Tetragonal AgAl3Bi2Se2 from first principles

AgAl3Bi2Se2 was derived from AgAl3As2Se2 (P-4m2; itself a constructed crystal) by replacing As by Bi.

We optimised the atoms and lattice with plane-wave HSE06 in VASP, keeping the symmetry. For comparison we relaxed it with r2SCAN (VASP) and the machine-learned potential PET-OMat-S.

Computing times, on virtual CPUs of a shared Intel Xeon server
Method | k-points | One run
HSE06 (VASP) | 5×5×2 | 6.2 min on 8 CPUs
r2SCAN (VASP) | 6×6×2 | 2.3 min on 1 CPU
r2SCAN+D4 (VASP) | 6×6×2 | 3.2 min on 1 CPU
HLE17 (VASP) | 6×6×2 | 13 min on 1 CPU
Hartree-Fock (VASP) | 4×4×1 | 3.4 min on 2 CPUs
PET-OMat-S | n/a | under 1 s on 1 CPU
One run is the wall time to compute the 8-atom cell from scratch, at fixed geometry with those k-points, plus any analysis of its bands, orbitals and charges, which differs between methods. Semilocal runs correct the energies, forces and stresses of HSE06 (VASP) for a coarse k-mesh, and a single run's time leaves them out.

Spin-orbit coupling is left out of the properties listed below, though the crystal holds Bi. The HSE06 k-mesh is coarse, which can put its gap about 0.05 eV off.

The crystal is tetragonal (P-4m2). Its primitive cell in extended XYZ format, in Å:
8
Lattice="4.2889 0 0 0 4.2889 0 0 0 12.3341" pbc="T T T"
Al 0 0 6.167
Al 2.144 2.144 2.896
Al 2.144 2.144 9.439
Bi 0 2.144 4.524
Bi 2.144 0 7.81
Se 0 2.144 10.724
Se 2.144 0 1.611
Ag 0 0 0

Ag has 4 Se at 2.68 Å.

At 0 K, PET-OMat-S finds no imaginary vibration in a supercell of 32 atoms.

Property | HSE06 | r2SCAN | PET-OMat-S
Band gap (eV) | 0.38 | 0.11 | n/a
Formation energy (eV/atom) | −0.326 | −0.289 | −0.191
Volume per atom (Å³) | 28.36 | 28.28 | 29.36
Bulk modulus (GPa) | n/a | n/a | 43
Harmonic-mean electron mass (m_e) | 0.051 | n/a | n/a
Harmonic-mean hole mass (m_e) | 0.11 | n/a | n/a

In HSE06 the valence edge is mainly Bi p and Se p; the conduction edge is mainly Al s, Bi s and Se s. Hartree-Fock typically makes a semiconductor's gap 5.9 eV too wide. Hartree-Fock in the program VASP disagrees on the band gap, giving 5.64 eV.